Relaxed structures: FrLiHgSe2

Films of FrLiHgSe2 with (100) faces were cut to different thicknesses. Each has the bulk's composition, and bare surfaces. The in-plane lattice was held at the bulk's, and all atoms relaxed.

The (100) surface of FrLiHgSe2 (I-4m2), 4.4 Å film, relaxed in PBEsol (our DFT code):
10
Lattice="4.3764 0 0 0 14.698 0 0 0 15.1881" pbc="T T F"
Se 2.188 2.181 4.545
Li 0 3.26 4.48
Hg 2.188 4.02 6.325
Fr 0 0.148 6.613
Se 0 5.089 7.183
Se 2.188 12.438 8.005
Fr 2.188 7.497 8.575
Hg 0 11.369 8.863
Se 0 9.53 10.644
Li 2.188 10.609 10.708

The (100) surface of FrLiHgSe2 (I-4m2), 4.4 Å film, relaxed in r2SCAN (VASP):
10
Lattice="4.4401 0 0 0 15.0119 0 0 0 15.1881" pbc="T T F"
Li 0 3.294 4.411
Se 2.22 2.277 4.521
Hg 2.22 4.099 6.348
Fr 0 0.222 6.699
Se 0 5.12 7.269
Se 2.22 12.626 7.919
Fr 2.22 7.728 8.49
Hg 0 11.605 8.84
Se 0 9.783 10.668
Li 2.22 10.8 10.777

The (100) surface of FrLiHgSe2 (I-4m2), 6.6 Å film, relaxed in PBEsol (our DFT code):
15
Lattice="4.3764 0 0 0 14.698 0 0 0 17.3763" pbc="T T F"
Se 2.188 2.742 6.262
Se 2.188 12.367 6.372
Fr 2.188 6.952 6.493
Li 0 3.661 6.73
Hg 0 11.232 6.953
Fr 0 0.29 8.688
Hg 2.188 3.457 8.688
Se 0 5.399 8.688
Se 0 9.164 8.688
Li 2.188 10.668 8.688
Hg 0 11.232 10.423
Li 0 3.661 10.647
Fr 2.188 6.952 10.884
Se 2.188 12.367 11.004
Se 2.188 2.742 11.114

The (100) surface of FrLiHgSe2 (I-4m2), 6.6 Å film, relaxed in r2SCAN (VASP):
15
Lattice="4.4401 0 0 0 15.0119 0 0 0 17.3763" pbc="T T F"
Se 2.22 2.841 6.235
Se 2.22 12.624 6.369
Fr 2.22 7.072 6.467
Li 0 3.739 6.715
Hg 0 11.489 6.915
Fr 0 0.281 8.688
Hg 2.22 3.491 8.688
Se 0 5.477 8.688
Se 0 9.423 8.688
Li 2.22 10.881 8.688
Hg 0 11.489 10.462
Li 0 3.739 10.661
Fr 2.22 7.072 10.91
Se 2.22 12.624 11.007
Se 2.22 2.841 11.142

The (100) surface of FrLiHgSe2 (I-4m2), 8.8 Å film, relaxed in PBEsol (our DFT code):
20
Lattice="4.3764 0 0 0 14.698 0 0 0 19.5644" pbc="T T F"
Se 2.188 12.333 5.425
Hg 0 11.203 6.085
Se 2.188 2.921 6.958
Fr 2.188 6.73 7.09
Fr 0 0.002 7.561
Li 0 3.727 7.622
Se 0 9.382 7.995
Li 2.188 10.89 7.955
Hg 2.188 3.636 9.462
Se 0 5.317 9.682
Se 2.188 12.666 9.882
Hg 0 10.985 10.102
Se 2.188 2.033 11.57
Li 0 3.541 11.609
Li 2.188 11.077 11.942
Fr 2.188 7.351 12.003
Fr 0 14.079 12.475
Se 0 10.27 12.606
Hg 2.188 3.854 13.479
Se 0 4.984 14.14
